Relaxed surfaces of V8B18Li6NaF2Mg (P3m1)

Miller indices refer to the conventional cell with roughly a = 3.0 Å, c = 45.7 Å. A slab's termination, or an adsorbate's site, needn't be the most stable one. Unless it was free, the lattice is the bulk crystal's, which may come from another functional.

A (10-16) slab (90 B, 10 F, 30 Li, 5 Mg, 5 Na and 40 V atoms), relaxed in r2SCAN with the first 65 atoms held:
180
Lattice="2.9827 0 0 0 48.5421 0 0 0 26.9135" pbc="T T F"
B 1.491 46.645 11.344
V 1.491 9.178 11.441
F 0 22.823 11.495
V 1.491 41.814 11.533
B 1.491 4.366 11.637
B 1.491 36.972 11.719
B 0 7.499 11.784
Mg 0 29.141 11.806
B 0 40.106 11.866
V 0 2.659 11.97
Li 1.491 21.477 11.95
V 0 35.295 12.063
B 0 46.37 12.16
B 1.491 0.958 12.306
Li 1.491 12.118 12.431
B 1.491 33.56 12.387
Li 0 15.063 12.515
V 1.491 44.669 12.495
B 1.491 7.225 12.6
Na 1.491 18.092 12.627
Li 0 26.057 12.585
B 0 10.362 12.748
B 1.491 39.831 12.682
B 0 42.965 12.83
V 0 5.515 12.932
F 1.491 24.687 13.032
V 0 38.133 13.019
B 0 0.683 13.122
B 0 33.283 13.202
B 1.491 3.816 13.269
B 1.491 36.423 13.351
Li 0 23.356 13.492
Li 1.491 31.522 13.517
V 1.491 47.521 13.456
B 1.491 10.088 13.565
B 1.491 42.69 13.646
B 0 45.82 13.792
V 0 8.353 13.889
F 1.491 21.999 13.943
V 0 40.989 13.981
B 0 3.541 14.085
B 1.491 6.675 14.232
B 0 36.148 14.167
Mg 1.491 28.316 14.254
B 1.491 39.281 14.314
V 1.491 1.834 14.418
Li 0 20.652 14.398
V 1.491 34.47 14.511
B 1.491 45.545 14.608
B 0 0.133 14.754
B 0 32.735 14.835
Li 0 11.293 14.879
V 0 43.845 14.943
B 0 6.4 15.048
Li 1.491 14.239 14.963
Li 1.491 25.232 15.033
Na 0 17.267 15.075
B 0 39.006 15.13
B 1.491 9.537 15.196
B 1.491 42.14 15.278
V 1.491 4.69 15.38
F 0 23.862 15.48
V 1.491 37.308 15.467
B 1.491 32.458 15.65
B 1.491 48.401 15.57
Na 1.491 19.949 6.664
Li 0 16.694 7.319
Li 1.491 13.575 7.519
B 1.491 2.47 7.592
B 1.491 35.157 7.749
B 1.491 8.731 7.787
V 1.491 46.167 7.801
B 1.491 41.369 7.861
B 0 44.631 7.933
B 0 11.92 8.004
Li 0 27.497 7.995
B 0 2.239 8.07
V 0 7.192 8.182
B 0 34.929 8.189
V 0 39.832 8.263
B 1.491 5.516 8.377
F 1.491 26.274 8.386
B 1.491 11.577 8.463
B 1.491 38.148 8.462
Li 1.491 33.115 8.628
B 1.491 44.181 8.561
V 1.491 0.644 8.712
B 0 47.471 8.785
Li 0 24.949 8.852
B 0 5.126 9.049
V 0 9.907 8.982
B 0 37.758 9.133
V 0 42.568 9.081
F 1.491 23.651 9.244
Mg 1.491 29.946 9.24
B 1.491 8.28 9.398
Li 0 22.381 9.403
V 1.491 3.511 9.533
B 1.491 40.92 9.478
Na 0 19.035 9.662
V 1.491 36.18 9.685
B 1.491 47.192 9.676
B 0 1.783 9.83
Li 1.491 15.871 9.892
B 0 34.378 9.888
Li 0 12.934 10.018
V 0 45.485 10.069
B 0 8.009 10.19
B 1.491 11.138 10.245
Li 1.491 26.871 10.272
B 0 40.632 10.276
B 1.491 43.773 10.333
V 1.491 6.322 10.536
V 1.491 38.952 10.621
B 1.491 1.507 10.667
F 0 25.545 10.722
B 1.491 34.115 10.738
B 0 4.648 10.798
B 0 37.285 10.895
Li 0 32.35 11.046
V 0 48.336 11.027
B 0 10.899 11.085
Li 1.491 24.131 11.12
B 0 43.51 11.177
B 0 2.988 15.731
B 0 35.616 15.818
Li 1.491 22.608 15.869
V 0 46.706 15.886
Li 0 30.715 16.006
B 0 9.257 16.059
B 0 41.852 16.12
B 1.491 44.991 16.246
V 1.491 7.528 16.282
F 0 21.168 16.273
V 1.491 40.168 16.381
B 1.491 2.715 16.576
B 0 5.856 16.641
Li 1.491 19.89 16.724
B 1.491 35.36 16.66
B 0 38.492 16.724
V 0 1.011 16.842
Mg 0 27.536 16.841
V 0 33.681 16.911
B 0 44.715 17.082
B 1.491 47.848 17.236
B 1.491 31.935 17.302
B 1.491 5.553 17.436
Li 1.491 10.336 17.382
Li 0 13.352 17.386
V 1.491 42.984 17.386
B 1.491 38.202 17.519
Li 0 24.421 17.602
B 0 8.645 17.725
F 1.491 23.093 17.737
V 0 3.905 17.813
V 0 36.564 17.91
B 0 41.361 17.868
Li 0 21.847 18.128
B 0 31.779 18.147
B 0 47.568 18.126
Na 1.491 16.335 18.163
V 1.491 45.854 18.203
B 1.491 2.312 18.354
B 1.491 8.195 18.408
B 1.491 34.956 18.433
Li 1.491 29.972 18.549
B 1.491 40.965 18.541
F 1.491 20.476 18.6
V 0 6.61 18.676
V 0 39.29 18.741
B 0 44.256 18.841
B 0 1.862 18.981
B 1.491 5.062 19.048
V 1.491 0.326 19.113
Li 0 19.326 19.07
B 0 34.516 19.058
B 1.491 37.751 19.136
V 1.491 32.964 19.167
Mg 1.491 26.722 19.348
B 1.491 44.029 19.322

A (01-17) slab (90 B, 10 F, 30 Li, 5 Mg, 5 Na and 40 V atoms), relaxed in r2SCAN with the first 66 atoms held:
180
Lattice="2.9827 0 0 -1.4914 49.4275 0 0 0 26.7171" pbc="T T F"
B 0 36.016 11.202
V 1.491 37.767 11.439
B 1.491 42.582 11.396
V 0 44.305 11.644
B 0 49.139 11.594
B 0 39.46 11.698
V 0 1.427 11.845
B 0 6.268 11.793
F 0 25.025 11.822
F 1.491 27.44 11.797
B 1.491 46.02 11.895
V 1.491 7.981 12.045
B 1.491 12.832 11.988
B 1.491 3.146 12.095
Li 0 14.601 12.218
B 0 9.705 12.292
B 1.491 39.775 12.5
Li 1.491 34.872 12.577
V 0 41.5 12.747
B 0 46.335 12.697
Li 0 17.853 12.79
Mg 0 31.949 12.801
B 0 36.648 12.804
B 0 3.461 12.896
V 1.491 48.054 12.946
Li 1.491 24.287 13.037
Li 0 26.717 13.007
Li 1.491 29.145 12.977
B 1.491 43.212 12.999
V 1.491 5.176 13.147
B 1.491 10.02 13.093
B 1.491 0.342 13.197
Na 0 21.188 13.33
B 0 6.898 13.396
V 0 11.714 13.353
B 1.491 13.461 13.591
B 1.491 36.961 13.606
V 0 38.712 13.843
B 0 43.527 13.8
B 0 0.657 13.999
V 1.491 45.25 14.048
B 1.491 40.405 14.102
V 1.491 2.372 14.25
B 1.491 7.213 14.197
F 1.491 25.97 14.226
F 0 28.385 14.201
B 0 46.965 14.299
V 0 8.926 14.449
B 0 13.777 14.392
B 0 4.091 14.499
Li 1.491 15.546 14.622
B 1.491 10.65 14.696
B 0 40.72 14.904
Li 0 35.817 14.981
B 1.491 47.28 15.101
Li 1.491 18.798 15.194
Mg 1.491 32.894 15.205
B 1.491 37.593 15.208
V 1.491 42.445 15.151
B 1.491 4.406 15.3
Li 0 25.232 15.441
Li 1.491 27.662 15.411
Li 0 30.09 15.382
B 0 44.157 15.403
V 0 48.999 15.35
B 0 10.965 15.498
Li 0 12.445 7.396
Na 0 18.7 7.364
Li 1.491 21.886 7.483
B 0 7.937 7.66
Li 0 15.507 7.677
Mg 0 30.184 7.748
Li 1.491 33.139 7.757
B 1.491 38.032 7.774
B 0 44.552 7.949
B 1.491 8.17 8.138
V 0 39.6 8.091
B 0 1.657 8.15
B 0 34.844 8.182
B 1.491 41.276 8.192
Li 1.491 27.502 8.326
V 1.491 46.111 8.279
B 0 47.794 8.386
V 1.491 3.212 8.48
Li 0 24.747 8.51
B 0 4.906 8.592
B 1.491 35.194 8.616
V 0 9.813 8.705
B 1.491 11.464 8.814
B 0 41.753 8.771
V 0 36.924 9.023
B 1.491 48.279 8.963
B 1.491 5.337 9.244
V 1.491 43.389 9.213
V 1.491 0.494 9.41
F 0 26.663 9.41
B 1.491 38.568 9.357
B 0 11.847 9.549
B 0 45.083 9.544
V 0 6.988 9.646
F 1.491 24.299 9.636
B 0 2.19 9.746
Li 1.491 13.578 9.778
B 1.491 8.718 9.875
Li 1.491 16.843 10.08
B 0 38.879 10.132
Li 0 33.912 10.243
Na 1.491 20.115 10.325
Mg 1.491 30.982 10.304
B 1.491 45.423 10.324
B 1.491 35.745 10.36
V 1.491 40.584 10.386
B 1.491 2.527 10.525
B 0 42.28 10.539
Li 0 23.35 10.579
Li 0 28.245 10.618
V 0 47.115 10.585
B 0 9.052 10.69
Li 1.491 25.829 10.704
B 1.491 48.822 10.737
V 0 4.227 10.79
B 1.491 5.925 10.969
V 1.491 10.763 10.968
B 0 12.507 11.174
B 0 1.28 15.633
V 0 6.124 15.552
V 1.491 12.625 15.732
B 1.491 7.832 15.823
B 0 14.406 15.988
B 0 37.921 16.061
Na 1.491 22.208 16.237
F 1.491 29.423 16.223
V 1.491 39.67 16.196
B 1.491 44.49 16.255
V 0 46.192 16.407
B 1.491 1.595 16.475
B 0 41.363 16.471
V 0 3.305 16.617
F 0 26.669 16.556
B 0 8.134 16.656
B 1.491 47.885 16.673
V 1.491 9.847 16.833
B 1.491 14.665 16.815
B 1.491 4.993 16.87
B 0 11.572 17.127
Li 0 16.447 17.104
B 1.491 41.713 17.249
Li 1.491 36.89 17.486
B 0 48.225 17.454
Mg 0 33.942 17.633
V 0 43.406 17.568
B 0 5.321 17.652
Li 1.491 26.373 17.744
B 0 38.632 17.689
V 0 0.491 17.802
Li 0 19.561 17.87
Li 1.491 30.205 17.936
V 1.491 6.986 17.965
B 1.491 11.884 17.998
V 0 13.586 17.993
B 1.491 45.029 18.037
B 1.491 2.135 18.244
B 1.491 39.118 18.35
B 0 8.631 18.4
V 0 40.721 18.536
B 1.491 15.163 18.649
B 0 45.514 18.61
V 1.491 47.196 18.718
B 0 2.619 18.82
F 0 29.858 18.81
B 1.491 42.283 18.838
V 1.491 4.293 18.923
B 1.491 9.108 19.01
V 0 10.65 19.058
B 0 15.376 19.124
B 0 48.751 19.052
B 0 5.857 19.244
F 1.491 27.288 19.228
Na 0 22.758 19.291
Li 0 28.227 19.476

A (10-16) slab (90 B, 10 F, 30 Li, 5 Mg, 5 Na and 40 V atoms), relaxed in r2SCAN with the first 67 atoms held:
180
Lattice="2.9827 0 0 0 48.5421 0 0 0 26.9788" pbc="T T F"
B 1.491 43.346 11.263
V 1.491 5.879 11.36
F 0 19.524 11.414
V 1.491 38.515 11.452
B 1.491 1.067 11.556
B 1.491 33.673 11.638
B 0 4.2 11.703
Mg 0 25.842 11.726
B 0 36.807 11.786
Li 1.491 18.178 11.869
V 0 47.902 11.889
V 0 31.996 11.982
B 0 43.071 12.079
B 1.491 46.201 12.225
B 1.491 30.261 12.306
Li 1.491 8.819 12.35
Li 0 11.764 12.434
V 1.491 41.37 12.415
B 1.491 3.926 12.519
Na 1.491 14.793 12.546
Li 0 22.758 12.504
B 1.491 36.532 12.602
B 0 7.063 12.668
B 0 39.666 12.749
V 0 2.216 12.852
V 0 34.834 12.938
F 1.491 21.388 12.951
B 0 45.926 13.041
B 0 29.984 13.121
B 1.491 0.517 13.188
B 1.491 33.124 13.27
Li 0 20.057 13.411
Li 1.491 28.223 13.436
V 1.491 44.222 13.375
B 1.491 6.789 13.484
B 1.491 39.391 13.565
B 0 42.521 13.711
V 0 5.054 13.808
F 1.491 18.7 13.862
V 0 37.69 13.9
B 0 0.242 14.004
B 0 32.848 14.086
B 1.491 3.376 14.151
Mg 1.491 25.017 14.174
B 1.491 35.982 14.234
Li 0 17.353 14.317
V 1.491 47.077 14.337
V 1.491 31.171 14.43
B 1.491 42.246 14.527
B 0 45.377 14.673
Li 0 7.994 14.798
B 0 29.436 14.754
Li 1.491 10.94 14.882
V 0 40.546 14.862
B 0 3.101 14.967
Na 0 13.968 14.994
Li 1.491 21.933 14.952
B 0 35.707 15.05
B 1.491 6.238 15.115
B 1.491 38.841 15.197
V 1.491 1.391 15.299
F 0 20.563 15.399
V 1.491 34.009 15.386
B 1.491 45.102 15.489
B 1.491 29.159 15.569
B 0 48.235 15.636
B 0 32.299 15.718
Na 1.491 16.645 6.582
Li 0 13.389 7.239
Li 1.491 10.272 7.439
B 1.491 5.419 7.706
B 1.491 31.86 7.668
V 1.491 42.906 7.722
B 1.491 38.077 7.778
B 0 41.371 7.849
B 0 8.615 7.922
Li 0 24.199 7.915
V 0 3.879 8.105
B 0 31.632 8.108
V 0 36.538 8.184
B 0 47.479 8.201
B 1.491 2.21 8.289
F 1.491 22.976 8.307
B 1.491 8.272 8.38
B 1.491 34.855 8.381
Li 1.491 29.818 8.547
B 1.491 40.912 8.473
V 1.491 45.983 8.593
B 0 44.197 8.698
Li 0 21.651 8.773
B 0 1.764 8.89
V 0 6.597 8.898
V 0 39.28 8.991
B 0 34.463 9.052
F 1.491 20.353 9.166
Mg 1.491 26.648 9.16
B 1.491 4.972 9.318
Li 0 19.084 9.329
V 1.491 0.178 9.434
B 1.491 37.63 9.396
Na 0 15.735 9.58
V 1.491 32.883 9.604
B 1.491 43.916 9.597
Li 1.491 12.569 9.811
B 0 31.081 9.807
B 0 47.031 9.821
Li 0 9.631 9.936
V 0 42.217 9.984
B 0 4.697 10.108
B 1.491 7.833 10.161
Li 1.491 23.573 10.192
B 0 37.339 10.193
B 1.491 40.485 10.245
V 1.491 3.014 10.453
V 1.491 35.657 10.54
F 0 22.247 10.641
B 1.491 46.733 10.618
B 0 1.334 10.69
B 1.491 30.817 10.657
B 0 33.988 10.814
V 0 45.039 10.928
B 0 7.597 11.002
Li 1.491 20.833 11.04
Li 0 29.051 10.965
B 0 40.217 11.09
Li 1.491 19.309 15.789
V 0 43.395 15.817
Li 0 27.415 15.925
B 0 5.951 15.979
B 0 38.555 16.037
V 1.491 4.219 16.203
F 0 17.868 16.191
B 1.491 41.699 16.196
V 1.491 36.872 16.301
B 1.491 47.952 16.5
B 0 2.544 16.565
Li 1.491 16.591 16.641
B 1.491 32.058 16.573
B 0 35.191 16.642
V 0 46.263 16.733
Mg 0 24.237 16.761
V 0 30.379 16.828
B 0 41.418 17.044
B 1.491 44.586 17.083
B 1.491 28.634 17.221
Li 1.491 7.022 17.307
Li 0 10.045 17.306
V 1.491 39.692 17.292
B 1.491 2.231 17.358
B 1.491 34.901 17.437
Li 0 21.12 17.521
B 0 5.33 17.645
F 1.491 19.792 17.656
V 0 0.559 17.755
V 0 33.261 17.821
B 0 38.062 17.785
B 0 44.314 17.873
Li 0 18.546 18.047
Na 1.491 13.029 18.08
B 0 28.478 18.066
B 1.491 4.876 18.33
B 1.491 31.654 18.346
V 1.491 42.658 18.303
B 1.491 47.509 18.305
F 1.491 17.174 18.518
Li 1.491 26.672 18.471
B 1.491 37.661 18.46
V 0 3.287 18.595
V 0 35.99 18.659
B 0 40.916 18.797
B 0 47.061 18.904
B 1.491 1.743 18.973
Li 0 16.023 18.986
B 0 31.215 18.973
V 1.491 29.664 19.086
B 1.491 34.446 19.051
V 1.491 45.394 19.089
Mg 1.491 23.42 19.267
B 1.491 40.681 19.264
B 0 43.853 19.481

A (01-16) slab (90 B, 10 F, 30 Li, 5 Mg, 5 Na and 40 V atoms), relaxed in r2SCAN with the first 65 atoms held:
180
Lattice="2.9827 0 0 0 48.5421 0 0 0 26.9136" pbc="T T F"
F 1.491 24.137 11.288
B 1.491 45.545 11.344
V 1.491 34.47 11.441
V 1.491 1.834 11.533
B 1.491 39.281 11.637
B 1.491 6.675 11.72
Li 0 14.514 11.804
B 0 36.148 11.784
B 0 3.541 11.867
V 0 40.989 11.97
V 0 8.353 12.063
B 0 45.82 12.16
B 1.491 42.69 12.306
B 1.491 10.087 12.387
Li 1.491 20.927 12.369
Li 1.491 31.522 12.434
Na 0 17.817 12.508
Li 0 23.356 12.46
Mg 0 28.591 12.513
V 1.491 47.521 12.495
Li 1.491 25.782 12.551
B 1.491 36.422 12.6
B 1.491 3.816 12.683
B 0 33.285 12.749
B 0 0.683 12.83
V 0 38.133 12.933
V 0 5.515 13.019
B 0 42.965 13.122
B 0 10.363 13.203
B 1.491 39.831 13.269
B 1.491 7.225 13.352
Li 1.491 12.118 13.52
V 1.491 44.669 13.456
B 1.491 0.958 13.646
F 1.491 22.549 13.64
B 1.491 33.558 13.565
F 0 24.962 13.736
B 0 46.37 13.792
V 0 35.295 13.889
V 0 2.659 13.981
B 0 40.106 14.085
B 0 7.5 14.168
B 1.491 36.973 14.232
B 1.491 4.366 14.315
Li 1.491 15.338 14.252
V 1.491 41.814 14.418
V 1.491 9.178 14.511
B 1.491 46.645 14.608
B 0 10.912 14.835
Li 0 21.752 14.817
B 0 43.514 14.754
Li 1.491 24.18 14.908
Li 0 32.347 14.882
V 0 48.345 14.943
Na 1.491 18.642 14.956
Li 0 26.606 14.999
Mg 1.491 29.416 14.961
B 0 37.247 15.048
B 0 4.641 15.131
B 1.491 34.11 15.197
B 1.491 1.508 15.278
V 1.491 38.957 15.381
V 1.491 6.34 15.467
B 1.491 43.789 15.57
B 1.491 11.187 15.651
Na 0 15.288 6.558
Li 1.491 18.573 6.738
Mg 0 27.018 7.4
Li 1.491 30.01 7.534
B 1.491 41.177 7.591
B 1.491 8.476 7.743
Li 1.491 24.297 7.845
B 1.491 34.912 7.788
V 1.491 46.023 7.8
B 1.491 2.279 7.861
Li 0 21.512 7.934
B 0 47.559 7.933
B 0 31.702 8.028
B 0 41.409 8.069
B 0 8.71 8.184
V 0 36.457 8.184
V 0 3.816 8.264
B 1.491 38.132 8.378
B 1.491 5.499 8.462
B 1.491 32.032 8.477
Li 1.491 10.508 8.622
B 1.491 48.009 8.561
V 1.491 43.004 8.712
B 0 44.719 8.784
F 0 23.422 8.888
V 0 33.742 8.974
B 0 38.521 9.05
V 0 1.08 9.081
B 0 5.888 9.134
F 1.491 21.057 9.069
Li 1.491 13.662 9.252
B 1.491 35.365 9.398
B 1.491 2.728 9.478
Na 1.491 16.854 9.474
V 1.491 40.137 9.534
V 1.491 7.47 9.684
B 1.491 44.998 9.675
B 0 41.865 9.83
B 0 9.27 9.885
Li 0 20.026 9.913
Mg 1.491 27.742 9.975
Li 0 30.677 10.049
V 0 46.704 10.069
Li 1.491 22.556 10.171
Li 0 24.979 10.151
B 1.491 32.503 10.245
B 0 35.633 10.19
B 0 3.015 10.276
B 1.491 48.416 10.333
V 1.491 37.324 10.534
V 1.491 4.696 10.621
B 1.491 9.532 10.736
B 1.491 42.14 10.667
B 0 39 10.798
B 0 6.364 10.896
V 0 43.854 11.027
Li 0 11.276 11.071
B 0 32.744 11.083
B 0 0.138 11.177
F 0 21.747 11.318
B 0 40.66 15.73
B 0 8.029 15.816
F 1.491 25.902 15.81
V 0 45.485 15.886
Li 0 12.911 16.03
F 0 23.158 15.996
B 0 1.795 16.12
B 0 34.386 16.064
B 1.491 47.199 16.246
V 1.491 36.122 16.282
V 1.491 3.478 16.381
B 0 37.792 16.641
B 1.491 40.933 16.575
B 0 5.154 16.724
B 1.491 8.283 16.658
V 0 42.637 16.842
V 0 9.958 16.908
Li 0 16.062 16.931
B 0 47.475 17.082
Li 1.491 22.849 17.161
B 1.491 44.342 17.236
B 1.491 11.691 17.311
V 1.491 0.663 17.386
Mg 0 30.331 17.439
Li 1.491 33.276 17.43
B 1.491 38.094 17.436
B 1.491 5.442 17.518
Li 1.491 26.61 17.555
B 0 35.004 17.723
V 0 39.743 17.812
B 0 2.284 17.869
V 0 7.079 17.907
Na 0 19.259 18.103
B 0 44.622 18.126
B 0 11.842 18.157
V 1.491 46.336 18.203
B 1.491 8.681 18.433
F 0 26.227 18.416
B 1.491 35.454 18.407
B 1.491 41.336 18.354
B 1.491 2.681 18.541
Li 1.491 13.582 18.61
V 0 4.355 18.741
F 1.491 23.648 18.709
V 0 37.039 18.677
B 0 47.934 18.841
Li 0 24.571 19.016
B 1.491 38.586 19.048
B 0 41.786 18.981
B 1.491 5.893 19.134
B 0 9.119 19.059
V 1.491 43.322 19.113
V 1.491 10.668 19.177
B 1.491 48.161 19.322
Li 1.491 16.496 19.513

A (10-10) slab (72 B, 8 F, 24 Li, 4 Mg, 4 Na and 32 V atoms), relaxed in r2SCAN with the first 72 atoms held:
144
Lattice="2.9827 0 0 0 46.0013 0 0 0 26.0136" pbc="T T F"
B 1.491 0.029 10.854
B 1.491 3.042 10.854
B 1.491 6.058 10.854
B 1.491 9.074 10.854
B 1.491 12.095 10.854
Li 1.491 16.476 10.854
Li 1.491 22.373 10.854
F 1.491 25.761 10.854
Mg 1.491 29.59 10.854
B 1.491 33.96 10.854
B 1.491 36.984 10.854
B 1.491 40 10.854
B 1.491 43.017 10.854
V 0 1.533 11.715
V 0 4.546 11.715
V 0 7.56 11.715
V 0 10.556 11.715
Li 0 13.657 11.715
Li 0 24.646 11.715
Li 0 32.393 11.715
V 0 35.504 11.715
V 0 38.498 11.715
V 0 41.512 11.715
V 0 44.526 11.715
B 1.491 0.029 12.576
B 1.491 3.042 12.576
B 1.491 6.058 12.576
B 1.491 9.074 12.576
B 1.491 12.095 12.576
Na 1.491 19.382 12.576
F 1.491 23.504 12.576
Li 1.491 26.916 12.576
B 1.491 33.963 12.576
B 1.491 36.984 12.576
B 1.491 40 12.576
B 1.491 43.017 12.576
B 0 0.029 13.437
B 0 3.042 13.437
B 0 6.058 13.437
B 0 9.074 13.437
B 0 12.095 13.437
Li 0 16.476 13.437
Li 0 22.373 13.437
F 0 25.761 13.437
Mg 0 29.59 13.437
B 0 33.96 13.437
B 0 36.984 13.437
B 0 40 13.437
B 0 43.017 13.437
V 1.491 1.533 14.298
V 1.491 4.546 14.298
V 1.491 7.56 14.298
V 1.491 10.556 14.298
Li 1.491 13.657 14.298
Li 1.491 24.646 14.298
Li 1.491 32.393 14.298
V 1.491 35.504 14.298
V 1.491 38.498 14.298
V 1.491 41.512 14.298
V 1.491 44.526 14.298
B 0 0.029 15.159
B 0 3.042 15.159
B 0 6.058 15.159
B 0 9.074 15.159
B 0 12.095 15.159
Na 0 19.382 15.159
F 0 23.504 15.159
Li 0 26.916 15.159
B 0 33.963 15.159
B 0 36.984 15.159
B 0 40 15.159
B 0 43.017 15.159
B 1.491 0.045 7.632
B 1.491 5.995 7.634
B 1.491 9.053 7.625
B 1.491 37.023 7.648
B 1.491 42.998 7.633
B 1.491 12.081 7.698
Li 1.491 26.689 7.665
B 1.491 34.042 7.678
B 0 0.156 8.169
B 0 5.889 8.161
B 0 9.055 8.187
B 0 12.162 8.189
Mg 0 29.402 8.156
B 0 33.952 8.194
B 0 37.15 8.181
B 0 42.886 8.169
F 0 25.676 8.439
Li 1.491 32.318 9.12
V 1.491 7.551 9.185
V 1.491 10.529 9.214
Li 1.491 13.719 9.176
V 1.491 35.541 9.19
V 1.491 44.523 9.165
V 1.491 1.474 9.263
V 1.491 4.602 9.272
Li 1.491 24.553 9.33
V 1.491 38.452 9.273
V 1.491 41.569 9.265
Na 0 19.196 9.364
B 0 3.035 9.916
B 0 40.009 9.915
B 0 0.041 9.977
B 0 6.034 9.979
B 0 9.049 9.982
B 0 12.139 9.975
Li 0 26.871 10.043
B 0 33.931 9.975
B 0 37.026 9.99
B 0 43.004 9.977
F 0 23.485 10.174
F 1.491 25.773 15.84
B 1.491 3.042 16.024
B 1.491 11.999 16.023
Li 1.491 22.403 15.965
B 1.491 34.046 16.026
B 1.491 40.004 16.021
B 1.491 0.017 16.111
B 1.491 6.066 16.115
B 1.491 9.069 16.114
Li 1.491 16.419 16.149
B 1.491 36.978 16.109
B 1.491 43.031 16.111
Mg 1.491 29.765 16.151
V 0 7.563 16.663
V 0 10.59 16.666
Li 0 24.739 16.672
V 0 35.461 16.659
V 0 44.523 16.668
V 0 1.586 16.769
V 0 4.495 16.767
V 0 38.553 16.763
V 0 41.458 16.768
Li 0 32.515 16.947
Li 0 13.552 16.963
F 1.491 23.573 17.563
B 1.491 3.041 17.82
B 1.491 39.998 17.816
B 0 3.042 18.347
B 0 40.007 18.343
Na 1.491 19.385 18.403
Li 0 22.605 18.352
Li 0 16.198 18.694

A (10-15) slab (90 B, 10 F, 30 Li, 5 Mg, 5 Na and 40 V atoms), relaxed in r2SCAN with the first 65 atoms held:
180
Lattice="2.9827 0 0 1.4914 47.7801 0 0 0 27.2974" pbc="T T F"
B 1.491 7.573 11.528
B 2.983 10.714 11.515
B 1.491 1.299 11.555
Li 2.983 23.728 11.592
B 2.983 36.538 11.611
B 1.491 39.675 11.597
B 1.491 45.946 11.569
V 2.983 5.882 11.947
V 1.491 34.88 12.04
V 2.983 44.265 11.992
F 1.491 22.396 12.112
Mg 1.491 28.721 12.099
B 1.491 10.481 12.344
B 2.983 1.067 12.384
B 1.491 4.203 12.37
B 2.983 39.442 12.426
B 1.491 42.579 12.413
B 2.983 33.164 12.452
Li 2.983 21.074 12.635
V 2.983 8.766 12.757
V 1.491 37.763 12.849
V 2.983 47.161 12.805
Li 1.491 25.681 13.034
B 2.983 3.97 13.199
B 1.491 7.107 13.186
B 2.983 42.346 13.242
B 1.491 45.48 13.227
B 1.491 32.929 13.281
B 2.983 36.073 13.269
Li 1.491 14.698 13.528
Na 2.983 17.729 13.485
V 1.491 2.282 13.62
Li 2.983 11.753 13.596
F 2.983 24.336 13.551
Li 2.983 31.187 13.686
V 1.491 40.665 13.664
B 2.983 0.601 14.042
B 2.983 6.874 14.015
B 1.491 10.015 14.002
Li 1.491 23.03 14.079
B 1.491 35.84 14.098
B 2.983 38.977 14.084
B 2.983 45.247 14.056
V 1.491 5.184 14.434
V 2.983 34.182 14.527
V 1.491 43.566 14.479
F 2.983 21.698 14.599
Mg 2.983 28.023 14.586
B 2.983 9.783 14.831
B 1.491 0.368 14.871
B 2.983 3.505 14.857
B 1.491 32.466 14.939
B 1.491 38.744 14.913
B 2.983 41.881 14.9
Li 1.491 20.376 15.122
V 1.491 8.068 15.244
V 2.983 37.065 15.336
V 1.491 46.463 15.292
Li 2.983 24.983 15.521
B 1.491 3.272 15.686
B 2.983 6.409 15.673
B 1.491 41.648 15.729
B 2.983 44.782 15.714
B 2.983 32.231 15.768
B 1.491 35.374 15.756
Na 2.983 15.605 5.743
B 2.983 2.389 7.469
Li 2.983 18.497 7.479
B 1.491 43.854 7.627
B 2.983 34.51 7.752
V 1.491 0.867 7.964
V 2.983 10.033 8.021
V 1.491 39.032 8.083
B 2.983 43.656 8.119
B 1.491 8.492 8.214
B 1.491 34.298 8.198
B 1.491 46.983 8.249
B 2.983 5.312 8.297
Li 1.491 26.881 8.341
B 2.983 37.482 8.311
Li 2.983 13.002 8.439
Li 1.491 15.965 8.478
V 1.491 3.699 8.666
Li 2.983 32.509 8.723
F 2.983 25.666 8.792
V 1.491 42.091 8.842
B 2.983 8.087 8.868
B 2.983 46.613 8.941
B 1.491 11.253 8.982
B 1.491 37.15 9.027
B 2.983 40.379 9.001
B 2.983 2.042 9.111
Li 1.491 24.377 9.317
V 1.491 6.496 9.451
Mg 2.983 29.379 9.485
V 1.491 45.008 9.504
V 2.983 35.6 9.645
B 2.983 11.147 9.834
F 2.983 23.083 9.781
B 1.491 1.775 9.928
B 2.983 4.861 9.907
B 1.491 33.83 9.922
B 1.491 40.155 9.906
B 2.983 43.289 9.899
Li 1.491 21.831 10.08
V 1.491 9.43 10.324
V 2.983 0.1 10.361
Na 1.491 18.537 10.447
V 2.983 38.459 10.388
B 1.491 4.638 10.733
B 2.983 7.763 10.657
Li 2.983 26.39 10.653
B 1.491 43.055 10.749
B 2.983 46.2 10.713
B 2.983 33.613 10.781
B 1.491 36.795 10.786
Li 2.983 15.346 10.978
Li 1.491 12.423 11.057
V 2.983 2.982 11.167
F 1.491 25.07 11.159
Li 1.491 31.874 11.183
V 2.983 41.359 11.197
F 1.491 23.728 15.908
V 2.983 1.583 16.071
Li 1.491 10.998 16.067
V 2.983 39.979 16.131
Li 2.983 13.817 16.189
Li 1.491 30.508 16.205
B 1.491 6.133 16.514
B 2.983 9.307 16.51
Na 1.491 16.827 16.502
Li 2.983 22.46 16.494
B 2.983 47.708 16.509
B 2.983 35.159 16.596
B 1.491 38.29 16.573
B 1.491 44.575 16.589
V 2.983 4.473 16.875
F 1.491 21.03 16.888
V 2.983 42.879 16.941
V 1.491 33.505 16.966
Mg 1.491 27.383 17.222
B 1.491 2.791 17.31
B 1.491 47.485 17.337
B 1.491 9.094 17.373
Li 2.983 19.871 17.409
B 2.983 31.778 17.441
B 2.983 38.063 17.421
B 1.491 41.192 17.423
V 2.983 7.299 17.673
V 1.491 36.374 17.786
V 2.983 45.844 17.797
B 2.983 2.524 18.127
B 1.491 5.739 18.299
F 2.983 22.988 18.332
Li 1.491 24.204 18.296
B 1.491 31.665 18.29
B 2.983 34.787 18.346
B 2.983 40.964 18.327
B 1.491 44.248 18.378
Li 2.983 10.423 18.544
V 1.491 39.254 18.487
V 1.491 0.862 18.578
Li 1.491 14.673 18.817
Li 2.983 29.89 18.777
Li 1.491 21.473 18.889
B 1.491 47.035 18.949
B 2.983 5.373 18.986
B 2.983 43.833 19.034
B 1.491 8.64 19.101
B 1.491 34.457 19.065
F 2.983 20.326 19.161
B 2.983 37.706 19.207
V 1.491 42.31 19.242
V 1.491 3.699 19.27
V 2.983 32.896 19.262
B 2.983 8.434 19.549
Na 2.983 18.055 19.726
B 1.491 37.485 19.693
B 2.983 2.185 19.77
Mg 2.983 26.72 19.774
